Relaxed surfaces of Ta2K3Cs3Ba4O12 (F222)

Miller indices refer to the conventional cell with roughly a = 7.6 Å, b = 10.8 Å, c = 22.6 Å. A slab's termination, or an adsorbate's site, needn't be the most stable one. Unless it was free, the lattice is the bulk crystal's, which may come from another functional.

A (011) slab (12 Ba, 9 Cs, 9 K, 36 O and 6 Ta atoms), relaxed in r2SCAN+rVV10 with the first 24 atoms held:
72
Lattice="7.5532 0 0 0 12.9473 0 0 0 29.81" pbc="T T F"
O 5.665 0.914 12.996
O 3.777 7.372 13.03
Ba 0 2.57 13.141
Ba 1.888 9.098 13.165
K 3.777 3.073 13.364
Cs 5.665 9.555 13.368
O 5.166 5.28 14.166
O 4.199 11.794 14.256
O 7.131 11.714 14.435
O 2.388 5.147 14.466
K 1.888 0.065 14.905
Ta 5.665 0.065 14.905
Cs 0 6.539 14.905
Ta 3.777 6.539 14.905
O 2.388 7.931 15.344
O 7.131 1.363 15.375
O 4.199 1.284 15.554
O 5.166 7.797 15.644
Cs 5.665 3.522 16.442
K 3.777 10.004 16.446
Ba 1.888 3.979 16.645
Ba 0 10.507 16.669
O 3.777 5.705 16.78
O 5.665 12.164 16.814
Ba 3.232 5.24 8.295
Cs 2.278 11.538 8.448
Ba 6.2 11.826 8.399
O 1.734 3.382 8.682
O 7.47 9.766 8.692
K 7.121 4.882 8.841
O 1.893 7.303 9.184
O 0.19 0.678 9.324
O 3.032 1.033 9.541
O 6.62 7.256 9.526
Cs 4.34 8.798 9.674
Ta 1.407 1.974 9.948
Ta 0.553 8.409 9.907
K 5.305 2.197 10.102
O 4.528 4.712 10.084
O 5.198 11.444 10.362
O 1.735 9.853 10.74
O 0.036 3.209 10.761
Cs 1.985 5.422 11.644
K 7.392 12.106 11.72
Ba 5.68 6.134 11.767
O 0.225 7.875 11.81
Ba 3.685 12.606 11.849
O 1.85 1.573 11.879
O 1.85 11.504 17.931
Ba 3.685 0.471 17.961
O 0.225 5.202 18
Ba 5.68 6.943 18.043
K 7.392 0.971 18.09
Cs 1.985 7.655 18.166
O 0.036 9.868 19.049
O 1.735 3.225 19.07
O 5.198 1.633 19.448
O 4.528 8.365 19.726
K 5.305 10.881 19.708
Ta 0.553 4.668 19.903
Ta 1.407 11.103 19.862
Cs 4.34 4.279 20.136
O 6.62 5.822 20.284
O 3.032 12.044 20.269
O 0.19 12.399 20.486
O 1.893 5.774 20.626
K 7.121 8.196 20.969
O 7.47 3.311 21.118
O 1.734 9.695 21.128
Ba 6.2 1.251 21.411
Cs 2.278 1.539 21.362
Ba 3.232 7.838 21.515

A (113) slab (12 Ba, 9 Cs, 9 K, 36 O and 6 Ta atoms), relaxed in r2SCAN+rVV10 with the first 30 atoms held:
72
Lattice="6.4746 0 0 -0.1339 14.9888 0 0 0 30.8529" pbc="T T F"
K 1.034 6.553 12.387
Cs 3.237 1.683 12.485
O 0.677 0.393 13.033
O 2.461 4.349 12.978
K 0 2.994 13.505
Cs 2.069 13.105 13.597
K 4.272 8.228 13.69
O 4.934 5.418 13.846
O 3.329 10.711 14.313
Ba 5.306 14.394 14.599
Ta 3.237 4.669 14.808
O 2.303 6.452 14.759
O 4.013 2.816 14.948
Ba 1.034 9.934 15.017
O 5.938 11.957 15.074
O 1.54 3.921 15.77
Ba 0 5.91 15.774
O 5.215 9.443 15.943
O 3.595 13.118 15.943
Ta 4.272 11.222 16.019
Ba 2.203 1.545 16.264
O 4.172 5.06 16.549
O 2.605 10.487 16.963
Cs 3.237 7.656 17.131
K 5.44 2.786 17.229
Cs 1.034 12.905 17.328
O 0.393 0.582 17.82
O 4.949 11.615 17.875
K 4.272 14.216 18.347
Cs 0 9.339 18.44
Cs 4.49 2.204 8.403
K 2.045 6.914 8.751
K 6.183 11.995 8.973
O 2.99 4.451 9.347
O 0.707 9.228 9.354
O 5.407 14.601 9.409
O 4.617 10.085 9.812
O 6.202 6.707 10.05
Ba 3.033 14.076 10.033
O 1.6 0.963 10.189
Ba 1.13 3.44 10.348
Ta 5.678 8.536 10.368
O 3.844 7.829 11.047
Ba 2.414 9.884 10.954
O 0.837 13.309 10.996
Ta 6.424 0.09 11.092
O 5.659 1.934 11.054
Ba 4.322 5.292 11.275
O -0.012 8.906 12.034
O 4.664 14.289 12.045
Cs 5.328 11.581 12.321
K 2.185 4.317 18.429
O 2.831 1.703 18.673
O 1.25 6.727 19.002
Ba 3.356 10.571 19.626
Ta 1.091 0.983 19.65
O 0.203 2.819 19.657
O 1.682 14.11 19.777
Ba 5.41 5.818 19.995
O 3.943 7.84 20.074
O 5.87 0.273 20.596
Ba 4.302 2.285 20.583
Ta 2.117 7.096 20.613
O 3.111 5.369 20.925
O 1.635 8.929 20.95
O 2.085 1.356 21.334
O 4.585 11.876 21.342
Ba 0.113 13.05 21.386
O 0.649 6.476 21.719
K 3.364 14.156 21.67
Cs 5.674 8.938 22.403
Cs 1.257 3.805 22.463

A (113) slab (12 Ba, 9 Cs, 9 K, 36 O and 6 Ta atoms), relaxed in r2SCAN+rVV10 with the first 28 atoms held:
72
Lattice="6.4746 0 0 -0.1339 14.9888 0 0 0 30.8097" pbc="T T F"
O 4.942 2.954 12.767
Cs 5.574 0.122 12.934
K 1.168 10.241 13.033
Cs 3.371 5.371 13.131
O 2.595 8.037 13.623
O 0.811 4.082 13.678
Cs 2.337 1.805 14.243
K 0.134 6.682 14.151
K 4.406 11.916 14.336
O 5.068 9.106 14.492
O 3.462 14.399 14.959
Ba 5.574 3.093 15.245
O 2.437 10.141 15.404
Ta 3.371 8.358 15.454
O 4.147 6.504 15.594
O 6.206 0.656 15.72
Ba 1.168 13.622 15.663
O 1.674 7.609 16.416
Ba 0.134 9.599 16.419
O 3.862 1.818 16.589
O 5.349 13.131 16.589
Ta 4.406 14.91 16.665
Ba 2.337 5.233 16.91
O 4.306 8.748 17.194
O 2.739 14.176 17.609
Cs 3.371 11.344 17.777
K 5.574 6.474 17.875
Cs 1.302 1.604 17.974
Cs 5.424 9.287 8.209
K 3.176 13.476 8.409
O 4.707 11.666 8.898
Cs 4.598 5.613 9.092
K 2.278 10.581 9.578
K 6.455 0.662 9.723
O 0.768 12.987 9.821
O 3.252 8.058 9.864
O 5.659 3.217 10.102
O 4.533 13.924 10.493
Ta 5.583 12.159 10.591
O 6.348 10.275 10.663
Ba 3.339 2.587 10.815
O 1.775 4.54 10.845
Ba 1.361 7.054 10.964
O 3.828 11.458 11.638
O 1.079 1.96 11.705
O 5.847 5.592 11.668
Ta 0.109 3.728 11.77
Ba 2.307 13.398 11.801
Ba 4.462 9.034 11.991
O -0.042 12.5 12.416
O 0.411 4.446 18.315
O 5.27 0.229 18.465
K 4.639 2.597 18.903
K 2.58 8.055 19.14
Cs 0.02 12.86 19.206
O 2.787 5.18 19.454
O 1.351 10.324 19.703
Ta 0.979 4.806 20.175
Ba 3.485 14.274 20.243
O 6.404 6.298 20.477
O 6.44 3.244 20.668
O 4.137 11.545 20.699
Ba 5.618 9.59 21.086
O 3.288 1.948 21.187
Ta 2.316 10.851 21.233
O 1.815 12.717 21.294
Ba 4.208 4.447 21.457
O 3.265 9.065 21.463
O 1.805 4.614 21.993
Ba 1.336 2.111 22.342
O 1.098 10.277 22.571
Cs 1.757 7.626 23.143

A (001) slab (4 Ba, 3 Cs, 3 K, 12 O and 2 Ta atoms), relaxed in r2SCAN+rVV10 with the first 8 atoms held:
24
Lattice="6.4746 0 0 -2.0689 6.1352 0 0 0 26.5502" pbc="T T F"
O 4.664 1.82 11.69
O -0.259 4.316 11.69
Ba 0 0 11.885
K 2.203 3.068 12.435
Cs -1.034 3.068 14.096
Ba 3.237 0 14.596
O 1.526 1.844 14.778
O 2.88 4.291 14.778
K 0 0 8.425
Ba 2.203 3.068 8.758
O 4.528 1.943 8.925
O -0.123 4.192 8.925
K 3.237 0 10.294
O 0.675 1.825 10.278
Ta -1.034 3.068 10.265
O 3.731 4.31 10.278
Cs 0 0 16.21
O 3.858 1.8 16.316
Ta 2.203 3.068 16.266
O 0.548 4.335 16.316
O 1.257 2.013 17.628
O 3.149 4.122 17.628
Ba -1.034 3.068 17.804
Cs 3.237 0 18.519

A (113) slab (20 Ba, 15 Cs, 15 K, 60 O and 10 Ta atoms), relaxed in r2SCAN+rVV10 with the first 48 atoms held:
120
Lattice="6.4746 0 0 -0.1339 14.9888 0 0 0 40.5382" pbc="T T F"
O 1.54 3.921 15.77
Ba 0 5.91 15.774
O 5.215 9.443 15.943
O 3.595 13.118 15.943
Ta 4.272 11.222 16.019
Ba 2.203 1.545 16.264
O 4.172 5.06 16.549
O 2.605 10.487 16.963
Cs 3.237 7.656 17.131
K 5.44 2.786 17.229
Cs 1.034 12.905 17.328
O 0.393 0.582 17.82
O 4.949 11.615 17.875
K 4.272 14.216 18.347
Cs 0 9.339 18.44
K 2.203 4.461 18.533
O 2.866 1.651 18.689
O 1.26 6.944 19.156
Ba 3.237 10.627 19.442
O 0.234 2.686 19.601
Ta 1.168 0.902 19.651
O 1.81 14.038 19.79
Ba 5.44 6.167 19.859
O 3.869 8.19 19.917
O 5.946 0.154 20.613
Ba 4.406 2.144 20.616
O 3.146 5.676 20.786
O 1.526 9.351 20.786
Ta 2.203 7.455 20.861
Ba 0 12.767 21.107
O 2.103 1.293 21.391
O 0.537 6.72 21.806
Cs 1.168 3.889 21.974
K 3.237 14.008 22.072
Cs 5.44 9.138 22.17
O 2.88 7.849 22.718
O 4.664 11.804 22.663
K 2.203 10.449 23.19
Cs 4.406 5.572 23.283
K 0.134 0.695 23.375
O 0.663 12.873 23.531
O 5.665 3.177 23.998
Ba 1.168 6.86 24.285
O 4.506 13.907 24.444
Ta 5.44 12.124 24.493
O 6.216 10.271 24.633
Ba 3.371 2.4 24.702
O 1.8 4.423 24.76
Cs 4.536 2.325 8.357
K 2.127 6.932 8.831
K 6.209 11.939 9.023
O 5.409 14.653 9.319
O 3.011 4.529 9.431
O 0.825 9.199 9.569
O 4.719 9.978 9.937
Ba 3.008 14.17 9.914
O 1.587 1.029 10.2
O 6.325 6.665 10.188
Ba 1.221 3.476 10.555
Ta 5.794 8.471 10.569
Ta 6.388 0.15 11.014
O 5.584 1.991 10.977
O 0.84 13.387 10.951
Ba 2.554 9.845 11.132
O 3.97 7.756 11.242
Ba 4.488 5.173 11.292
O 4.637 14.266 11.945
O 0.096 8.854 12.246
Cs 5.418 11.613 12.308
K 1.499 6.567 12.394
Cs 3.265 1.581 12.619
O 0.555 0.5 12.949
O 2.47 4.259 12.973
Cs 2.085 13.178 13.493
K 6.384 2.998 13.659
O 4.935 5.341 13.91
K 4.316 8.118 13.871
O 3.345 10.734 14.262
Ba 5.314 14.399 14.558
Ta 3.268 4.647 14.812
O 2.336 6.418 14.774
O 4.034 2.775 15
Ba 1.023 9.922 14.953
O 5.942 11.97 15.055
O 3.738 11.367 25.433
Ba 2.213 13.393 25.441
O 1.119 1.896 25.678
Ta 0.129 3.685 25.734
O 5.942 5.595 25.662
Ba 4.38 8.947 25.882
O -0.108 12.527 26.23
O 4.926 2.966 26.65
Cs 5.709 0.188 26.784
K 1.125 10.31 26.837
Cs 3.379 5.407 27.042
O 0.821 4.019 27.537
O 2.447 8.212 27.468
K 4.385 11.83 28.03
K 0.212 6.555 28.097
Cs 2.465 1.943 28.259
O 4.915 9.211 28.304
O 3.542 14.261 28.669
Ta 3.181 8.576 29.286
O 2.343 10.426 29.322
Ba 5.765 3.021 29.361
O 3.836 6.675 29.455
Ba 1.242 13.27 29.612
O 6.37 0.312 29.742
Ba 6.381 9.895 30.187
O 1.483 7.903 30.272
Ta 4.421 14.549 30.29
O 5.393 12.815 30.582
O 4.113 1.38 30.739
O 0.48 4.517 30.925
O 4.198 8.912 30.975
Ba 2.395 5.8 31.224
K 5.632 6.753 31.236
O 2.92 13.922 31.364
Cs 1.655 1.355 32.095
Cs 3.428 11.298 32.186
